Relaxed structures from a DFT study of S substituting for Sc at the coincidence interface of Al3Sc(111) with Ti(0001)

They can include metastable forms and reference structures, such as a clean host or a free molecule. Learned potentials proposed many of the starting structures, and made any amorphous part.

A periodic cell (Al54SSc17Ti48), relaxed in r2SCAN with the first 24 atoms held:
120
Lattice="8.6688 5.0049 0 -8.6688 5.0049 0 -2.8896 1.6683 23.6332" pbc="T T T"
Ti -2.883 1.686 19.965
Ti -1.45 4.169 19.965
Ti -8.686 6.691 19.965
Ti -5.773 6.691 19.965
Ti -2.906 6.691 19.965
Ti 0.006 6.691 19.965
Ti 2.873 6.691 19.965
Ti -4.34 9.174 19.965
Ti 1.44 9.174 19.965
Ti -4.34 4.182 20.167
Ti 1.44 4.182 20.167
Ti -1.45 9.187 20.167
Al -2.848 3.321 22.355
Al -0.052 3.321 22.355
Al -10.119 5.904 22.355
Al -4.34 5.904 22.355
Al 1.44 5.904 22.355
Al -5.738 8.326 22.355
Al -2.941 8.326 22.355
Al 0.041 8.326 22.355
Al 2.838 8.326 22.355
Sc -7.229 5.851 22.47
Sc -1.45 5.851 22.47
Sc 4.329 5.851 22.47
Al 1.44 2.492 1.129
Al -8.657 5.026 1.13
Al -5.802 5.027 1.129
Al -2.879 5.025 1.125
Al -0.022 5.026 1.124
Al 2.9 5.025 1.125
Al 5.757 5.026 1.124
Al -1.449 7.497 1.123
Al 4.329 7.497 1.123
Sc -1.451 2.513 1.153
Sc -4.339 7.518 1.153
Sc 1.44 7.517 1.153
Al -1.449 0.85 3.523
Al -5.788 3.346 3.524
Al -2.892 3.346 3.521
Al -0.007 3.345 3.524
Al 2.888 3.345 3.524
Sc -1.45 5.85 3.495
Sc 4.33 5.85 3.495
Sc -7.229 5.85 3.516
Al -4.34 5.854 3.524
Al 1.441 5.853 3.52
Al -2.896 8.351 3.521
Al 0 8.351 3.524
Al -2.89 1.681 5.878
Al -0.007 1.682 5.902
Al -7.227 4.178 5.902
Sc -4.339 4.183 5.901
Al -1.448 4.18 5.878
Sc 1.442 4.18 5.9
Al 4.331 4.179 5.877
Al -5.779 6.687 5.903
Al -2.896 6.686 5.878
Al -0.001 6.686 5.878
Al 2.883 6.687 5.878
Sc -1.447 9.188 5.9
Sc -1.467 2.526 8.24
Sc -4.317 7.531 8.24
Sc 1.443 7.499 8.24
Al -4.353 2.541 8.267
Al -2.923 5.018 8.267
Al 0.011 4.991 8.267
Al 2.873 4.99 8.267
Al 5.808 5.018 8.267
Al -1.431 7.546 8.266
Al 1.442 2.481 8.358
Al -8.641 5.035 8.357
Al -5.812 5.035 8.359
Sc -1.446 5.853 10.542
Sc 4.333 5.852 10.541
Al -1.417 0.842 10.644
Al 0.018 3.327 10.646
Al 2.867 3.326 10.645
Al -5.79 3.378 10.644
Al -4.367 5.845 10.645
Al 0.008 8.384 10.645
Al -2.985 3.403 10.654
Al 1.443 5.744 10.654
Al -2.798 8.408 10.652
S -7.222 5.86 11.353
Ti -1.536 2.565 12.872
Ti 1.442 7.419 12.871
Ti -4.248 7.57 12.869
Ti -4.382 2.542 13.02
Ti -5.737 4.991 13.044
Ti -2.939 5.044 13.021
Ti -0.001 4.964 13.021
Ti 2.887 4.963 13.019
Ti -1.401 7.549 13.02
Ti -7.226 7.574 13.048
Ti -2.844 10.047 13.021
Ti -0.045 9.998 13.041
Ti -8.708 6.708 15.229
Ti -5.744 6.708 15.229
Ti 1.443 9.147 15.228
Ti -2.883 1.691 15.273
Ti -1.448 4.17 15.271
Ti -2.902 6.697 15.271
Ti 0.01 6.692 15.272
Ti 2.874 6.692 15.271
Ti -4.333 9.175 15.271
Ti -4.335 4.184 15.371
Ti 1.443 4.189 15.372
Ti -1.447 9.191 15.37
Ti -1.444 2.509 17.632
Ti -4.345 7.514 17.632
Ti 1.44 7.524 17.632
Ti -4.337 2.543 17.744
Ti -5.757 5 17.738
Ti -2.916 4.998 17.742
Ti 0.021 5.003 17.744
Ti 2.86 5.004 17.742
Ti -7.229 7.548 17.737
Ti -1.453 7.548 17.744
Ti -2.871 10.003 17.744
Ti -0.03 10.005 17.737

A slab (Al54SSc17Ti48, net moment 11.4 μB), relaxed in r2SCAN with the first 24 atoms held:
120
Lattice="8.6688 5.0049 0 -8.6688 5.0049 0 0 0 34.34" pbc="T T F"
Ti -2.883 1.686 13.433
Ti -0.016 1.686 13.433
Ti 2.897 1.686 13.433
Ti -1.449 4.169 13.433
Ti 4.33 4.169 13.433
Ti -2.906 6.691 13.433
Ti 0.007 6.691 13.433
Ti 2.873 6.691 13.433
Ti 1.44 9.174 13.433
Ti -4.339 4.182 13.634
Ti 1.44 4.182 13.634
Ti 7.22 4.182 13.634
Al -1.449 0.899 15.823
Al -2.848 3.321 15.823
Al -0.051 3.321 15.823
Al 2.932 3.321 15.823
Al 5.728 3.321 15.823
Al -4.339 5.904 15.823
Al 1.44 5.904 15.823
Al 0.042 8.326 15.823
Al 2.839 8.326 15.823
Sc 1.44 0.845 15.938
Sc -1.449 5.85 15.938
Sc 4.33 5.85 15.938
S 1.445 0.838 4.779
Ti -4.336 2.511 6.545
Ti -1.472 2.524 6.521
Ti 4.354 2.524 6.518
Ti 1.441 2.551 6.468
Ti -5.746 4.993 6.471
Ti -2.891 5.013 6.546
Ti -0.002 5.014 6.545
Ti 2.884 5.014 6.545
Ti 5.774 5.013 6.546
Ti 8.629 4.994 6.469
Ti -1.45 7.517 6.545
Ti 1.441 7.491 6.516
Ti -2.892 1.679 8.741
Ti 0.005 1.673 8.708
Ti 2.878 1.675 8.708
Ti -7.228 4.188 8.708
Ti -1.448 4.178 8.741
Ti 4.33 4.178 8.74
Ti -2.896 6.684 8.74
Ti -0.002 6.685 8.738
Ti 2.883 6.685 8.738
Ti -4.345 4.185 8.779
Ti 1.44 4.171 8.778
Ti 7.228 4.186 8.778
Ti -1.442 2.509 11.13
Ti 4.324 2.509 11.13
Ti 1.441 7.524 11.13
Ti -4.337 2.548 11.219
Ti 1.441 2.543 11.2
Ti -5.755 4.998 11.201
Ti -2.923 4.995 11.219
Ti 0.028 4.998 11.219
Ti 2.855 4.997 11.219
Ti 5.805 4.995 11.22
Ti 8.638 4.999 11.2
Ti -1.449 7.553 11.219
Al -2.877 1.692 18.223
Al -0.022 1.691 18.225
Al 2.903 1.692 18.222
Sc -4.339 4.184 18.249
Al -1.45 4.161 18.223
Sc 1.44 4.183 18.249
Al 4.33 4.16 18.22
Sc 7.219 4.183 18.249
Al -2.911 6.696 18.223
Al 0.013 6.697 18.222
Al 2.868 6.696 18.223
Al 1.439 9.166 18.221
Al -0.009 0.014 20.618
Al -4.34 2.521 20.617
Sc -1.451 2.518 20.595
Al 1.438 2.521 20.618
Sc 4.328 2.517 20.59
Al -5.784 5.019 20.615
Al -2.897 5.018 20.617
Al -0.005 5.019 20.617
Al 2.881 5.019 20.616
Al 5.775 5.02 20.617
Al -1.45 7.526 20.615
Sc 1.439 7.522 20.59
Al -1.452 0.854 22.983
Sc 1.432 0.856 22.987
Al 2.879 3.35 22.97
Al -5.782 3.351 22.966
Al -2.894 3.353 22.983
Al -0.009 3.352 22.982
Al 5.77 3.359 22.968
Al -4.337 5.854 22.969
Sc -1.453 5.851 22.988
Al 1.433 5.855 22.967
Sc 4.332 5.86 22.988
Al -0.005 8.364 22.968
Sc -4.357 4.198 25.298
Sc 1.447 4.199 25.298
Sc 7.215 4.176 25.299
Al 2.85 1.68 25.367
Al -7.241 4.222 25.362
Al 4.331 4.222 25.363
Al -2.88 6.674 25.364
Al -0.03 6.673 25.363
Al 2.908 6.686 25.364
Al -2.874 1.703 25.478
Al -0.035 1.703 25.475
Al -1.454 4.161 25.478
Al 1.47 2.455 27.72
Sc 4.323 2.528 27.658
Al -8.598 5.036 27.716
Al 5.686 5.032 27.719
Al -2.861 5.097 27.721
Al -0.052 5.097 27.717
Sc 1.433 7.534 27.655
Al 4.285 7.461 27.719
Al -5.789 5.029 27.824
Al 2.875 5.029 27.826
Al -1.455 7.536 27.826

A slab (Al54SSc17Ti48, net moment 13.1 μB), relaxed in r2SCAN with the first 24 atoms held:
120
Lattice="8.6688 5.0049 0 -8.6688 5.0049 0 0 0 34.34" pbc="T T F"
Ti -2.883 1.686 13.433
Ti -0.016 1.686 13.433
Ti 2.897 1.686 13.433
Ti -1.449 4.169 13.433
Ti 4.33 4.169 13.433
Ti -2.906 6.691 13.433
Ti 0.007 6.691 13.433
Ti 2.873 6.691 13.433
Ti 1.44 9.174 13.433
Ti -4.339 4.182 13.634
Ti 1.44 4.182 13.634
Ti 7.22 4.182 13.634
Al -1.449 0.899 15.823
Al -2.848 3.321 15.823
Al -0.051 3.321 15.823
Al 2.932 3.321 15.823
Al 5.728 3.321 15.823
Al -4.339 5.904 15.823
Al 1.44 5.904 15.823
Al 0.042 8.326 15.823
Al 2.839 8.326 15.823
Sc 1.44 0.845 15.938
Sc -1.449 5.85 15.938
Sc 4.33 5.85 15.938
Ti -0.008 0.007 6.524
Ti -4.338 2.518 6.524
Ti -1.449 2.512 6.497
Ti 1.441 2.518 6.524
Ti 4.331 2.512 6.497
Ti -5.779 5.012 6.525
Ti -2.898 5.012 6.524
Ti 0 5.012 6.525
Ti 2.882 5.012 6.524
Ti 5.779 5.012 6.525
Ti -1.449 7.523 6.524
Ti 1.441 7.517 6.497
Ti -2.892 1.68 8.725
Ti -0.005 1.68 8.725
Ti 2.887 1.68 8.725
Ti -7.228 4.178 8.726
Ti -1.449 4.178 8.726
Ti 4.33 4.178 8.726
Ti -2.895 6.685 8.725
Ti -0.002 6.685 8.725
Ti 2.884 6.685 8.725
Ti -4.339 4.182 8.771
Ti 1.44 4.182 8.77
Ti 7.22 4.182 8.77
Ti -1.448 2.512 11.128
Ti 4.331 2.512 11.129
Ti 1.441 7.517 11.129
Ti -4.338 2.548 11.215
Ti 1.441 2.548 11.215
Ti -5.752 4.996 11.215
Ti -2.924 4.996 11.215
Ti 0.027 4.996 11.215
Ti 2.855 4.996 11.215
Ti 5.806 4.997 11.215
Ti 8.634 4.997 11.215
Ti -1.448 7.554 11.215
Al -2.878 1.69 18.225
Al -0.021 1.69 18.226
Al 2.902 1.691 18.222
Sc -4.34 4.184 18.249
Al -1.45 4.16 18.223
Sc 1.44 4.183 18.248
Al 4.329 4.161 18.22
Sc 7.219 4.182 18.247
Al -2.912 6.697 18.222
Al 0.012 6.697 18.222
Al 2.868 6.696 18.224
Al 1.44 9.166 18.22
Al -0.007 0.014 20.616
Al -4.339 2.521 20.614
Sc -1.452 2.514 20.599
Al 1.436 2.521 20.614
Sc 4.327 2.519 20.59
Al -5.784 5.021 20.614
Al -2.897 5.018 20.615
Al -0.006 5.018 20.615
Al 2.881 5.021 20.615
Al 5.772 5.02 20.615
Al -1.451 7.529 20.612
Sc 1.439 7.524 20.591
Al -1.453 0.842 22.98
Sc 1.435 0.862 22.984
Al -5.78 3.355 22.966
Al -2.893 3.356 22.985
Al -0.012 3.356 22.984
Al 2.875 3.355 22.969
Al 5.766 3.358 22.969
Al -4.334 5.856 22.968
Sc -1.453 5.859 22.977
Al 1.429 5.857 22.967
Sc 4.327 5.867 22.985
Al -0.002 8.363 22.969
Al 2.883 1.678 25.347
Sc -4.35 4.191 25.308
Sc 1.439 4.191 25.307
Sc 7.214 4.172 25.297
Al 2.874 6.684 25.345
Al -7.234 4.22 25.352
Al -1.453 4.155 25.424
Al 4.323 4.218 25.352
Al -2.865 6.665 25.369
Al -0.046 6.664 25.37
Al -2.873 1.707 25.49
Al -0.038 1.707 25.488
Al 1.5 2.421 27.67
Sc 4.329 2.52 27.652
Al -8.577 5.011 27.684
Al 5.661 5.007 27.683
Al 4.255 7.426 27.669
Sc 1.425 7.525 27.654
Al -5.775 5.025 27.84
Al 2.859 5.024 27.843
Al -2.933 5.077 27.836
Al 0.017 5.072 27.832
Al -1.458 7.561 27.808
S -1.459 3.874 29.049

A slab (Al54SSc17Ti48, net moment 13.1 μB), relaxed in r2SCAN with the first 24 atoms held:
120
Lattice="8.6688 5.0049 0 -8.6688 5.0049 0 0 0 34.34" pbc="T T F"
Ti -2.883 1.686 13.433
Ti -0.016 1.686 13.433
Ti 2.897 1.686 13.433
Ti -1.449 4.169 13.433
Ti 4.33 4.169 13.433
Ti -2.906 6.691 13.433
Ti 0.007 6.691 13.433
Ti 2.873 6.691 13.433
Ti 1.44 9.174 13.433
Ti -4.339 4.182 13.634
Ti 1.44 4.182 13.634
Ti 7.22 4.182 13.634
Al -1.449 0.899 15.823
Al -2.848 3.321 15.823
Al -0.051 3.321 15.823
Al 2.932 3.321 15.823
Al 5.728 3.321 15.823
Al -4.339 5.904 15.823
Al 1.44 5.904 15.823
Al 0.042 8.326 15.823
Al 2.839 8.326 15.823
Sc 1.44 0.845 15.938
Sc -1.449 5.85 15.938
Sc 4.33 5.85 15.938
Ti -0.008 0.007 6.524
Ti -4.338 2.518 6.524
Ti -1.449 2.512 6.497
Ti 1.441 2.518 6.524
Ti 4.33 2.512 6.497
Ti -5.779 5.012 6.525
Ti -2.898 5.012 6.524
Ti 0 5.013 6.525
Ti 2.881 5.012 6.524
Ti 5.779 5.012 6.525
Ti -1.449 7.523 6.524
Ti 1.441 7.517 6.497
Ti -2.892 1.68 8.725
Ti -0.006 1.68 8.725
Ti 2.887 1.68 8.725
Ti -7.228 4.178 8.726
Ti -1.449 4.178 8.726
Ti 4.33 4.178 8.726
Ti -2.895 6.685 8.725
Ti -0.003 6.686 8.725
Ti 2.884 6.685 8.725
Ti -4.339 4.182 8.771
Ti 1.44 4.182 8.771
Ti 7.22 4.182 8.771
Ti -1.449 2.512 11.128
Ti 4.331 2.512 11.129
Ti 1.441 7.517 11.129
Ti -4.338 2.548 11.215
Ti 1.441 2.548 11.215
Ti -5.752 4.996 11.215
Ti -2.924 4.996 11.215
Ti 0.027 4.997 11.215
Ti 2.854 4.996 11.215
Ti 5.806 4.997 11.215
Ti 8.634 4.997 11.215
Ti -1.448 7.554 11.215
Al -2.877 1.692 18.225
Al -0.021 1.691 18.225
Al 2.903 1.692 18.218
Sc -4.339 4.183 18.249
Al -1.451 4.161 18.224
Al 4.33 4.16 18.218
Al -2.911 6.694 18.221
Al 0.013 6.697 18.22
Al 2.869 6.696 18.222
Al 1.439 9.165 18.218
Sc 1.442 4.184 18.251
Sc 7.218 4.181 18.252
Al -0.012 0.014 20.613
Al -4.339 2.523 20.618
Sc -1.449 2.516 20.606
Al 1.437 2.522 20.612
Sc 4.326 2.518 20.587
Al -5.784 5.019 20.606
Al -2.899 5.016 20.617
Al -0.005 5.019 20.617
Al 2.881 5.023 20.617
Al 5.774 5.019 20.616
Al -1.454 7.524 20.617
Sc 1.437 7.524 20.587
Al -1.45 0.845 22.995
Sc 1.434 0.854 22.959
Al -5.783 3.357 22.962
Al -2.895 3.352 22.995
Al -0.002 3.354 22.995
Al 2.882 3.352 22.971
Al 5.766 3.353 22.971
Sc -1.458 5.845 22.981
Al -4.342 5.852 22.964
Al 1.434 5.862 22.97
Sc 4.333 5.868 22.981
Al -0.005 8.36 22.97
Al 2.843 1.683 25.339
Al -7.248 4.226 25.335
Sc -4.374 4.208 25.315
Sc 1.461 4.212 25.319
Al 4.335 4.209 25.332
Al -2.891 6.662 25.338
Al -0.017 6.677 25.331
Al 2.913 6.7 25.339
Sc -1.46 9.161 25.322
Al -0.03 1.701 25.445
Al -2.883 1.713 25.489
Al -1.467 4.161 25.486
Sc 4.322 2.506 27.634
Sc 1.451 7.545 27.631
Al 1.475 2.458 27.686
Al -8.601 5.028 27.68
Al 5.702 4.954 27.657
Al -5.843 5.056 27.743
Al 0.028 5.122 27.656
Al -2.865 5.042 27.846
Al 2.931 5.075 27.821
Al -1.468 7.467 27.82
Al 4.333 7.494 27.845
S -2.715 3.258 29.212
